Relaxed structures: Sr2Cu2ZrSe5

In Sr2Cu2ZrSe5, every Zr atom was replaced by Ti or Hf. Each began in the structure of Sr2Cu2ZrSe5, and the atoms and the lattice relaxed within its symmetry.

Sr2Cu2ZrSe5 (C2/m), relaxed in PBEsol:
{"group": "C2/m", "cell": {"a": 13.395, "b": 3.987, "c": 9.321, "beta": 115.78}, "sites": [["Cu", "4i", 0.0518, 0.5, 0.2793], ["Se", "2d", 0, 0.5, 0.5], ["Se", "4i", 0.1227, 0.5, 0.9473], ["Se", "4i", 0.1566, 0, 0.3069], ["Sr", "4i", 0.1714, 0, 0.7016], ["Zr", "2a", 0, 0, 0]]}
